Relaxed structures: Fm-3m NaF(100) on P63/m LaBr3(11-20)

6 cells of NaF(100) on 1 of LaBr3(11-20), with [001] along [0001]; the film is strained by +1.3% and −0.7% in the plane and +0.1% along its normal. The learned potential PET-MAD placed the film on the substrate, for up to three pairs of terminations. DFT then relaxed up to 6 Å on each side of the interface, with the rest of the substrate held and the rest of the film rigid, and the same atoms of each slab alone.

The interface (30 Br, 48 F, 10 La and 48 Na atoms), relaxed in r2SCAN+rVV10:
136
Lattice="4.5152 0 0 0 13.8097 0 0 0 51.84" pbc="T T F"
Br 3.391 11.429 6.683
Br 1.132 0.563 7.391
Br 1.131 4.007 7.653
La 1.127 11.553 8.69
La 3.385 2.316 8.753
Br 3.39 9.52 9.529
Br 3.386 13.232 9.966
Br 3.388 4.839 10.544
Br 1.131 2.053 10.836
Br 1.13 7.487 11.427
Br 1.128 11.137 11.819
La 1.129 4.603 12.666
La 3.386 9.207 12.666
Br 3.386 2.658 13.513
Br 3.386 6.309 13.928
Br 3.386 11.747 14.544
Br 1.129 8.967 14.775
Br 1.129 0.595 15.392
Br 1.129 4.247 15.806
La 3.386 2.302 16.653
La 1.129 11.508 16.653
Br 3.386 9.563 17.5
Br 3.386 13.214 17.914
Br 3.386 4.843 18.531
Br 1.129 2.062 18.761
Br 1.129 7.5 19.378
Br 1.129 11.152 19.792
La 1.129 4.603 20.639
La 3.386 9.207 20.639
Br 3.384 2.63 21.444
Br 3.387 6.314 21.883
Br 3.39 11.709 22.499
Br 1.135 8.942 22.789
Br 1.121 0.495 23.246
Br 1.127 4.266 23.73
La 3.379 2.188 24.499
La 1.136 11.459 24.592
Br 3.42 9.77 25.728
Br 3.371 13.226 25.924
Br 1.123 2.303 26.479
F 2.201 5.472 29.136
Na 2.204 7.776 29.12
F 4.461 7.771 29.125
F 2.191 10.09 29.106
Na 4.45 10.065 29.118
F 4.501 12.368 29.103
F 2.236 0.859 29.203
Na 4.487 0.873 29.17
Na 2.192 3.174 29.222
F 4.435 3.184 29.224
Na 4.459 5.472 29.16
Na 2.24 12.388 29.162
Na 2.205 5.48 31.434
F 4.462 5.481 31.445
F 2.206 7.78 31.419
Na 4.463 7.778 31.417
Na 2.204 10.075 31.413
F 4.462 10.077 31.415
F 2.222 12.371 31.436
Na 4.48 12.373 31.42
Na 2.219 0.868 31.459
F 4.477 0.86 31.454
F 2.2 3.175 31.478
Na 4.458 3.171 31.471
F 2.212 0.865 33.737
Na 4.47 0.863 33.731
Na 2.206 3.173 33.74
F 4.464 3.17 33.743
F 2.207 5.478 33.728
Na 4.464 5.477 33.725
Na 2.207 7.776 33.715
F 4.465 7.778 33.719
F 2.207 10.073 33.717
Na 4.465 10.074 33.714
Na 2.213 12.372 33.722
F 4.471 12.372 33.722
Na 2.209 0.869 36.014
F 4.466 0.869 36.014
F 2.209 3.17 36.014
Na 4.466 3.17 36.014
Na 2.209 5.472 36.014
F 4.466 5.472 36.014
F 2.209 7.773 36.014
Na 4.466 7.773 36.014
Na 2.209 10.075 36.014
F 4.466 10.075 36.014
F 2.209 12.377 36.014
Na 4.466 12.377 36.014
F 2.209 0.869 38.29
Na 4.466 0.869 38.29
Na 2.209 3.17 38.29
F 4.466 3.17 38.29
F 2.209 5.472 38.29
Na 4.466 5.472 38.29
Na 2.209 7.773 38.29
F 4.466 7.773 38.29
F 2.209 10.075 38.29
Na 4.466 10.075 38.29
Na 2.209 12.377 38.29
F 4.466 12.377 38.29
Na 2.209 0.869 40.566
F 4.466 0.869 40.566
F 2.209 3.17 40.566
Na 4.466 3.17 40.566
Na 2.209 5.472 40.566
F 4.466 5.472 40.566
F 2.209 7.773 40.566
Na 4.466 7.773 40.566
Na 2.209 10.075 40.566
F 4.466 10.075 40.566
F 2.209 12.377 40.566
Na 4.466 12.377 40.566
F 2.215 0.872 42.853
Na 4.472 0.873 42.858
Na 2.214 3.175 42.858
F 4.473 3.174 42.853
F 2.215 5.475 42.853
Na 4.472 5.476 42.858
Na 2.214 7.778 42.858
F 4.473 7.777 42.853
F 2.215 10.079 42.853
Na 4.472 10.079 42.858
Na 2.214 12.381 42.858
F 4.473 12.38 42.853
Na 2.209 0.868 45.132
Na 4.466 3.169 45.132
Na 2.209 5.471 45.132
Na 4.466 7.773 45.132
Na 2.209 10.074 45.132
Na 4.466 12.376 45.132
F 4.467 0.868 45.166
F 2.209 3.17 45.166
F 4.467 5.471 45.166
F 2.209 7.773 45.166
F 4.467 10.075 45.166
F 2.209 12.376 45.166

The slab of P63/m LaBr3(11-20) alone (30 Br and 10 La atoms), relaxed in r2SCAN+rVV10:
40
Lattice="4.5152 0 0 0 13.8097 0 0 0 33.6" pbc="T T F"
Br 3.391 11.429 6.83
Br 1.132 0.563 7.538
Br 1.131 4.007 7.8
La 1.127 11.553 8.837
La 3.385 2.316 8.9
Br 3.39 9.52 9.676
Br 3.386 13.232 10.113
Br 3.388 4.839 10.691
Br 1.131 2.053 10.983
Br 1.13 7.487 11.574
Br 1.128 11.137 11.966
La 1.129 4.603 12.813
La 3.386 9.207 12.813
Br 3.386 2.658 13.66
Br 3.386 6.309 14.075
Br 3.386 11.747 14.692
Br 1.129 8.967 14.922
Br 1.129 0.595 15.539
Br 1.129 4.247 15.953
La 3.386 2.302 16.8
La 1.129 11.508 16.8
Br 3.386 9.563 17.647
Br 3.386 13.214 18.061
Br 3.386 4.843 18.678
Br 1.129 2.062 18.908
Br 1.129 7.5 19.525
Br 1.129 11.152 19.939
La 1.129 4.603 20.786
La 3.386 9.207 20.786
Br 3.387 2.669 21.634
Br 3.385 6.317 22.023
Br 3.388 11.756 22.613
Br 1.13 8.968 22.906
Br 1.129 0.572 23.48
Br 1.127 4.282 23.926
La 1.127 11.493 24.702
La 3.383 2.253 24.759
Br 3.388 9.795 25.804
Br 3.385 13.239 26.059
Br 1.129 2.367 26.77

The strained slab of Fm-3m NaF(100) alone (48 F and 48 Na atoms), relaxed in r2SCAN+rVV10:
96
Lattice="4.5152 0 0 0 13.8097 0 0 0 30.24" pbc="T T F"
F 2.207 0.865 7.116
Na 4.464 0.866 7.132
Na 2.206 3.167 7.135
F 4.465 3.167 7.116
F 2.207 5.468 7.118
Na 4.465 5.468 7.131
Na 2.207 7.77 7.132
F 4.465 7.77 7.114
F 2.207 10.071 7.115
Na 4.464 10.071 7.13
Na 2.208 12.374 7.133
F 4.464 12.373 7.116
Na 2.207 0.865 9.413
F 4.464 0.865 9.415
F 2.207 3.166 9.416
Na 4.463 3.168 9.412
Na 2.207 5.468 9.411
F 4.464 5.469 9.414
F 2.206 7.771 9.414
Na 4.464 7.77 9.41
Na 2.206 10.072 9.411
F 4.464 10.072 9.414
F 2.207 12.374 9.415
Na 4.465 12.374 9.409
F 2.207 0.866 11.703
Na 4.464 0.865 11.703
Na 2.206 3.167 11.703
F 4.464 3.168 11.702
F 2.206 5.469 11.702
Na 4.463 5.47 11.703
Na 2.205 7.771 11.702
F 4.463 7.771 11.702
F 2.206 10.072 11.702
Na 4.463 10.072 11.702
Na 2.206 12.373 11.703
F 4.464 12.374 11.702
Na 2.207 0.866 13.99
F 4.464 0.866 13.99
F 2.207 3.168 13.99
Na 4.464 3.168 13.99
Na 2.207 5.469 13.99
F 4.464 5.469 13.99
F 2.207 7.771 13.99
Na 4.464 7.771 13.99
Na 2.207 10.073 13.99
F 4.464 10.073 13.99
F 2.207 12.374 13.99
Na 4.464 12.374 13.99
F 2.207 0.866 16.267
Na 4.464 0.866 16.267
Na 2.207 3.168 16.267
F 4.464 3.168 16.267
F 2.207 5.469 16.267
Na 4.464 5.469 16.267
Na 2.207 7.771 16.267
F 4.464 7.771 16.267
F 2.207 10.073 16.267
Na 4.464 10.073 16.267
Na 2.207 12.374 16.267
F 4.464 12.374 16.267
Na 2.207 0.866 18.543
F 4.464 0.866 18.543
F 2.207 3.168 18.543
Na 4.464 3.168 18.543
Na 2.207 5.469 18.543
F 4.464 5.469 18.543
F 2.207 7.771 18.543
Na 4.464 7.771 18.543
Na 2.207 10.073 18.543
F 4.464 10.073 18.543
F 2.207 12.374 18.543
Na 4.464 12.374 18.543
F 2.213 0.87 20.829
Na 4.47 0.87 20.835
Na 2.212 3.172 20.835
F 4.471 3.171 20.829
F 2.213 5.473 20.829
Na 4.47 5.474 20.835
Na 2.212 7.775 20.835
F 4.471 7.774 20.829
F 2.213 10.076 20.829
Na 4.47 10.077 20.835
Na 2.212 12.378 20.835
F 4.471 12.378 20.829
Na 2.206 0.865 23.108
F 4.465 0.866 23.142
F 2.207 3.167 23.142
Na 4.464 3.167 23.108
Na 2.206 5.468 23.108
F 4.465 5.469 23.142
F 2.207 7.771 23.142
Na 4.464 7.77 23.108
Na 2.206 10.072 23.108
F 4.465 10.072 23.142
F 2.207 12.374 23.142
Na 4.464 12.373 23.108
